Relaxed surfaces of VO7P2 (C2/c)

Miller indices refer to the conventional cell with roughly a = 15.1 Å, b = 4.2 Å, c = 9.6 Å, beta = 120.5°. A slab's termination, or an adsorbate's site, needn't be the most stable one. Unless it was free, the lattice is the bulk crystal's, which may come from another functional.

A (001) slab (28 O, 8 P and 4 V atoms), relaxed in r2SCAN:
40
Lattice="4.1704 0 0 -2.0852 7.5436 0 0 0 30.1584" pbc="T T F"
O 1.299 2.758 7.185
P 1.975 3.079 8.423
O 2.622 4.447 8.607
O 3.08 1.962 8.788
O 0.5 6.181 9.298
V -1.082 6.083 9.409
O 0.568 0.419 9.745
O 1.018 2.919 9.737
P -0.049 1.77 9.95
O -1.378 5.453 11.194
O 3.496 2.052 11.281
P 2.092 5.845 12.457
O 1.403 7.15 12.5
O 1.053 4.68 12.751
O 1.516 1.434 13.117
V 3.104 1.442 13.097
O -1.034 5.746 13.652
O -0.703 3.259 13.784
P -0.004 4.554 13.942
O 3.511 0.776 14.931
O 0.66 4.897 15.225
P 0.004 1.119 16.215
O 0.703 2.414 16.372
O -1.05 7.47 16.504
O 2.655 4.239 17.039
V 1.066 4.23 17.059
O 3.118 0.993 17.405
O 0.682 6.066 17.657
P -0.006 7.372 17.699
O 0.674 3.621 18.876
O 1.379 0.22 18.962
P 0.049 3.903 20.207
O 3.153 2.753 20.419
O -0.569 5.254 20.412
V -1.004 7.133 20.748
O 1.585 7.035 20.858
O 1.09 3.71 21.369
O 1.548 1.226 21.549
P 2.196 2.593 21.734
O 2.871 2.915 22.972
